Relaxed surfaces of NiBi (Cmcm)

Miller indices refer to the conventional cell with roughly a = 3.7 Å, b = 9.9 Å, c = 4.0 Å. A slab's termination, or an adsorbate's site, needn't be the most stable one. Unless it was free, the lattice is the bulk crystal's, which may come from another functional.

A (010) slab (4 Bi and 4 Ni atoms), relaxed in RPBE:
8
Lattice="3.7785 0 0 0 4.107 0 0 0 22.4379" pbc="T T F"
Bi 0 3.08 7.168
Ni 1.889 1.027 7.962
Ni 1.889 3.08 9.331
Bi 0 1.027 10.057
Bi 1.889 3.08 12.381
Ni 0 1.027 13.107
Ni 0 3.08 14.476
Bi 1.889 1.027 15.27

A (010) slab with H added as an adsorbate (8 Bi, 1 H and 8 Ni atoms), relaxed in RPBE with the first 8 atoms held:
17
Lattice="3.7785 4.107 0 -3.7785 4.107 0 0 0 22.4379" pbc="T T F"
Bi 0 3.08 5.918
Bi 0 7.187 5.918
Ni -1.889 5.134 6.712
Ni 1.889 5.134 6.712
Ni -1.889 3.08 8.081
Ni 1.889 3.08 8.081
Bi 0 1.027 8.807
Bi 0 5.134 8.807
Bi -1.879 3.074 11.105
Bi 1.873 3.073 11.106
Ni -0.034 1.039 11.823
Ni -0.031 5.112 11.82
Ni 0.019 7.182 13.197
Ni 0.041 3.076 13.297
Bi -1.905 5.115 13.996
Bi 1.874 5.141 13.998
H 0.033 3.086 14.804

A (010) slab with H added as an adsorbate (8 Bi, 1 H and 8 Ni atoms), relaxed in RPBE with the first 8 atoms held:
17
Lattice="3.7785 4.107 0 -3.7785 4.107 0 0 0 22.4379" pbc="T T F"
Bi 0 3.08 5.918
Bi 0 7.187 5.918
Ni -1.889 5.134 6.712
Ni 1.889 5.134 6.712
Ni -1.889 3.08 8.081
Ni 1.889 3.08 8.081
Bi 0 1.027 8.807
Bi 0 5.134 8.807
Bi -1.888 3.08 11.05
Bi 1.891 3.08 11.142
Ni 0.004 1.039 12.03
Ni 0.004 5.122 12.03
Ni -0.616 3.08 13.448
Ni 0.572 7.187 13.43
Bi 1.883 4.786 14.099
Bi -1.896 5.481 14.099
H -1.919 3.08 14.457

A (010) slab (8 Bi and 8 Ni atoms), relaxed in RPBE with the first 8 atoms held:
16
Lattice="3.7785 4.107 0 -3.7785 4.107 0 0 0 22.4379" pbc="T T F"
Bi 0 3.08 5.918
Bi 0 7.187 5.918
Ni -1.889 5.134 6.712
Ni 1.889 5.134 6.712
Ni -1.889 3.08 8.081
Ni 1.889 3.08 8.081
Bi 0 1.027 8.807
Bi 0 5.134 8.807
Bi -1.889 3.08 11.03
Bi 1.888 3.08 11.201
Ni 0.001 1.025 11.943
Ni 0.001 5.136 11.943
Ni -0.47 3.08 13.305
Ni 0.467 7.187 13.306
Bi 1.887 4.969 14.083
Bi -1.891 5.299 14.083

A (010) slab with CO added as an adsorbate (8 Bi, 1 C, 8 Ni and 1 O atoms), relaxed in RPBE with the first 8 atoms held:
18
Lattice="3.7785 4.107 0 -3.7785 4.107 0 0 0 22.4379" pbc="T T F"
Bi 0 3.08 5.918
Bi 0 7.187 5.918
Ni -1.889 5.134 6.712
Ni 1.889 5.134 6.712
Ni -1.889 3.08 8.081
Ni 1.889 3.08 8.081
Bi 0 1.027 8.807
Bi 0 5.134 8.807
Bi -1.891 3.08 11.098
Bi 1.925 3.083 11.122
Ni -0.032 0.863 11.998
Ni -0.035 5.3 11.999
Ni 0.177 3.081 13.166
Ni -0.559 7.189 13.82
Bi -1.974 4.879 13.999
Bi 1.803 5.393 14.001
C -0.507 7.189 15.586
O -0.506 7.189 16.75

A (010) slab with CO added as an adsorbate (8 Bi, 1 C, 8 Ni and 1 O atoms), relaxed in RPBE with the first 8 atoms held:
18
Lattice="3.7785 4.107 0 -3.7785 4.107 0 0 0 22.4379" pbc="T T F"
Bi 0 3.08 5.918
Bi 0 7.187 5.918
Ni -1.889 5.134 6.712
Ni 1.889 5.134 6.712
Ni -1.889 3.08 8.081
Ni 1.889 3.08 8.081
Bi 0 1.027 8.807
Bi 0 5.134 8.807
Bi -1.889 3.08 11.115
Bi 1.889 3.08 11.054
Ni 0 1.027 12.102
Ni 0 5.134 12.102
Ni -0.644 3.08 13.644
Ni 0.644 7.187 13.644
Bi 1.889 4.674 14.052
Bi -1.889 5.594 14.052
C -1.889 3.08 15.104
O -1.889 3.08 16.296
